Relaxed structures from a DFT study of the reaction SiF4(g) → SiF3* + F* (dissociative adsorption) at two neighbouring rebonded atoms at a step's foot (bare Si and bare Si) on otherwise H-covered Si(001)-2×1 with rebonded SB steps

They can include metastable forms and reference structures, such as a clean host or a free molecule. Learned potentials proposed many of the starting structures, and made any amorphous part.

A slab (F4H90Si205), relaxed in r2SCAN+rVV10 with the first 128 atoms held:
299
Lattice="15.3748 0 0 0 30.7495 0 0 0 25" pbc="T T F"
H 1.922 0.789 6
H 5.766 0.789 6
H 9.609 0.789 6
H 13.453 0.789 6
H 1.922 3.055 6
H 5.766 3.055 6
H 9.609 3.055 6
H 13.453 3.055 6
H 1.922 4.633 6
H 5.766 4.633 6
H 9.609 4.633 6
H 13.453 4.633 6
H 1.922 6.899 6
H 5.766 6.899 6
H 9.609 6.899 6
H 13.453 6.899 6
H 1.922 8.476 6
H 5.766 8.476 6
H 9.609 8.476 6
H 13.453 8.476 6
H 1.922 10.742 6
H 5.766 10.742 6
H 9.609 10.742 6
H 13.453 10.742 6
H 1.922 12.32 6
H 5.766 12.32 6
H 9.609 12.32 6
H 13.453 12.32 6
H 1.922 14.586 6
H 5.766 14.586 6
H 9.609 14.586 6
H 13.453 14.586 6
H 1.922 16.164 6
H 5.766 16.164 6
H 9.609 16.164 6
H 13.453 16.164 6
H 1.922 18.43 6
H 5.766 18.43 6
H 9.609 18.43 6
H 13.453 18.43 6
H 1.922 20.007 6
H 5.766 20.007 6
H 9.609 20.007 6
H 13.453 20.007 6
H 1.922 22.273 6
H 5.766 22.273 6
H 9.609 22.273 6
H 13.453 22.273 6
H 1.922 23.851 6
H 5.766 23.851 6
H 9.609 23.851 6
H 13.453 23.851 6
H 1.922 26.117 6
H 5.766 26.117 6
H 9.609 26.117 6
H 13.453 26.117 6
H 1.922 27.695 6
H 5.766 27.695 6
H 9.609 27.695 6
H 13.453 27.695 6
H 1.922 29.961 6
H 5.766 29.961 6
H 9.609 29.961 6
H 13.453 29.961 6
Si 1.922 1.922 6.968
Si 5.766 1.922 6.968
Si 9.609 1.922 6.968
Si 13.453 1.922 6.968
Si 1.922 5.766 6.968
Si 5.766 5.766 6.968
Si 9.609 5.766 6.968
Si 13.453 5.766 6.968
Si 1.922 9.609 6.968
Si 5.766 9.609 6.968
Si 9.609 9.609 6.968
Si 13.453 9.609 6.968
Si 1.922 13.453 6.968
Si 5.766 13.453 6.968
Si 9.609 13.453 6.968
Si 13.453 13.453 6.968
Si 1.922 17.297 6.968
Si 5.766 17.297 6.968
Si 9.609 17.297 6.968
Si 13.453 17.297 6.968
Si 1.922 21.14 6.968
Si 5.766 21.14 6.968
Si 9.609 21.14 6.968
Si 13.453 21.14 6.968
Si 1.922 24.984 6.968
Si 5.766 24.984 6.968
Si 9.609 24.984 6.968
Si 13.453 24.984 6.968
Si 1.922 28.828 6.968
Si 5.766 28.828 6.968
Si 9.609 28.828 6.968
Si 13.453 28.828 6.968
Si 0 1.922 8.327
Si 3.844 1.922 8.327
Si 7.687 1.922 8.327
Si 11.531 1.922 8.327
Si 0 5.766 8.327
Si 3.844 5.766 8.327
Si 7.687 5.766 8.327
Si 11.531 5.766 8.327
Si 0 9.609 8.327
Si 3.844 9.609 8.327
Si 7.687 9.609 8.327
Si 11.531 9.609 8.327
Si 0 13.453 8.327
Si 3.844 13.453 8.327
Si 7.687 13.453 8.327
Si 11.531 13.453 8.327
Si 0 17.297 8.327
Si 3.844 17.297 8.327
Si 7.687 17.297 8.327
Si 11.531 17.297 8.327
Si 0 21.14 8.327
Si 3.844 21.14 8.327
Si 7.687 21.14 8.327
Si 11.531 21.14 8.327
Si 0 24.984 8.327
Si 3.844 24.984 8.327
Si 7.687 24.984 8.327
Si 11.531 24.984 8.327
Si 0 28.828 8.327
Si 3.844 28.828 8.327
Si 7.687 28.828 8.327
Si 11.531 28.828 8.327
Si -0.001 3.844 9.63
Si 3.843 3.844 9.63
Si 7.691 3.844 9.632
Si 11.533 3.844 9.631
Si 3.851 11.523 9.618
Si 7.671 11.529 9.609
Si 11.555 11.521 9.625
Si 15.346 11.527 9.614
Si 3.863 26.911 9.616
Si 7.668 26.911 9.616
Si 11.551 26.911 9.616
Si 15.355 26.911 9.615
Si 3.863 15.382 9.668
Si 7.663 15.382 9.667
Si 11.562 15.383 9.668
Si 15.348 15.381 9.667
Si 3.876 19.219 9.711
Si 7.655 19.219 9.712
Si 11.566 19.219 9.71
Si 15.342 19.219 9.71
Si 3.869 23.057 9.669
Si 7.663 23.057 9.669
Si 11.556 23.057 9.669
Si 15.35 23.057 9.668
Si 3.836 7.714 9.789
Si 7.693 7.715 9.789
Si 11.547 7.713 9.791
Si 15.366 7.719 9.799
Si -0.001 30.719 9.794
Si 3.846 30.719 9.795
Si 7.685 30.719 9.794
Si 11.533 30.719 9.794
Si 1.921 3.844 10.944
Si 5.767 3.841 10.942
Si 9.612 3.846 10.948
Si 13.453 3.848 10.948
Si 1.911 11.497 10.873
Si 9.595 11.514 10.885
Si 9.612 15.399 10.946
Si 1.922 26.94 10.869
Si 9.609 26.941 10.869
Si 5.775 11.599 10.953
Si 13.454 11.571 10.972
Si 1.918 15.383 10.954
Si 1.922 19.22 11.006
Si 9.611 19.225 11.005
Si 1.922 23.057 10.953
Si 9.61 23.059 10.952
Si 5.766 26.858 10.958
Si 13.453 26.858 10.958
Si 5.763 15.446 11.066
Si 13.455 15.425 11.077
Si 5.766 23.011 11.073
Si 13.453 23.01 11.072
Si 5.765 7.749 11.22
Si 9.619 7.736 11.22
Si 1.919 7.756 11.237
Si 5.766 19.223 11.175
Si 13.454 19.22 11.174
Si 1.922 30.68 11.234
Si 5.766 30.66 11.245
Si 9.609 30.68 11.233
Si 13.455 30.66 11.243
Si 13.453 7.789 11.263
Si 1.909 13.396 12.161
Si 9.639 13.423 12.163
Si 1.922 25.044 12.161
Si 9.61 25.045 12.161
Si 5.749 13.493 12.334
Si 13.443 13.468 12.341
Si 1.92 17.271 12.305
Si 9.615 17.279 12.306
Si 1.922 21.169 12.304
Si 9.611 21.173 12.304
Si 5.766 24.968 12.338
Si 13.453 24.968 12.338
Si 1.921 2.011 12.429
Si 5.767 2.004 12.428
Si 9.611 2.009 12.428
Si 13.454 2.003 12.423
Si 1.92 5.676 12.43
Si 5.767 5.674 12.431
Si 9.621 5.673 12.444
Si 13.449 5.686 12.434
Si 1.914 9.848 12.529
Si 5.737 9.838 12.536
Si 9.737 9.802 12.527
Si 1.922 28.589 12.525
Si 9.609 28.59 12.525
Si 13.413 9.889 12.583
Si 5.764 17.28 12.56
Si 13.454 17.274 12.554
Si 5.766 21.168 12.557
Si 13.454 21.167 12.555
Si 5.766 28.558 12.559
Si 13.454 28.559 12.558
Si 7.766 10.746 13.331
Si 7.753 13.218 13.541
Si 3.845 2.638 13.642
Si 7.689 2.641 13.642
Si 11.535 2.632 13.639
Si 15.372 2.639 13.642
Si 3.843 5.049 13.644
Si 7.691 5.053 13.648
Si 15.371 5.051 13.645
Si 0.053 13.127 13.572
Si 3.771 13.148 13.567
Si 11.472 13.109 13.586
Si 0.063 25.304 13.567
Si 3.781 25.304 13.567
Si 7.75 25.306 13.567
Si 11.469 25.306 13.567
Si 11.54 5.041 13.663
Si 0.008 10.625 13.746
Si 3.816 10.655 13.733
Si 0.024 27.803 13.736
Si 3.82 27.803 13.736
Si 7.712 27.804 13.736
Si 11.508 27.804 13.736
Si 0.115 17.181 13.805
Si 3.725 17.185 13.806
Si 7.807 17.194 13.803
Si 11.42 17.184 13.807
Si 0.116 21.258 13.804
Si 3.728 21.259 13.804
Si 7.804 21.262 13.804
Si 11.417 21.261 13.804
Si 11.524 10.594 13.914
Si 0.703 15.065 14.901
Si 3.124 15.076 14.907
Si 8.429 15.102 14.925
Si 10.847 15.064 14.898
Si 0.711 23.371 14.901
Si 3.132 23.372 14.901
Si 8.4 23.374 14.902
Si 10.821 23.374 14.901
H 0 2.109 15.038
H 3.845 2.112 15.039
H 7.688 2.114 15.039
H 11.534 2.094 15.032
H 0.004 5.575 15.043
H 3.846 5.577 15.04
H 7.683 5.579 15.044
Si 0.713 19.22 14.981
Si 3.127 19.222 14.982
Si 8.407 19.228 14.984
Si 10.822 19.224 14.981
H 11.54 5.533 15.067
H 3.844 10.15 15.136
H 0.04 28.294 15.146
H 3.804 28.294 15.146
H 7.727 28.294 15.146
H 11.492 28.295 15.145
H 0.047 10.145 15.157
F 11.033 8.123 15.323
F 9.62 10.339 16.124
Si 10.959 9.454 16.222
H 0.223 15.07 16.315
H 3.617 15.067 16.316
H 7.914 15.07 16.324
H 11.321 15.076 16.314
H 0.226 23.369 16.314
H 3.617 23.37 16.314
H 7.915 23.371 16.314
H 11.306 23.371 16.314
H 0.22 19.22 16.391
H 3.623 19.219 16.391
H 7.911 19.223 16.392
H 11.314 19.224 16.391
F 12.305 10.143 16.736
F 10.585 8.715 17.593
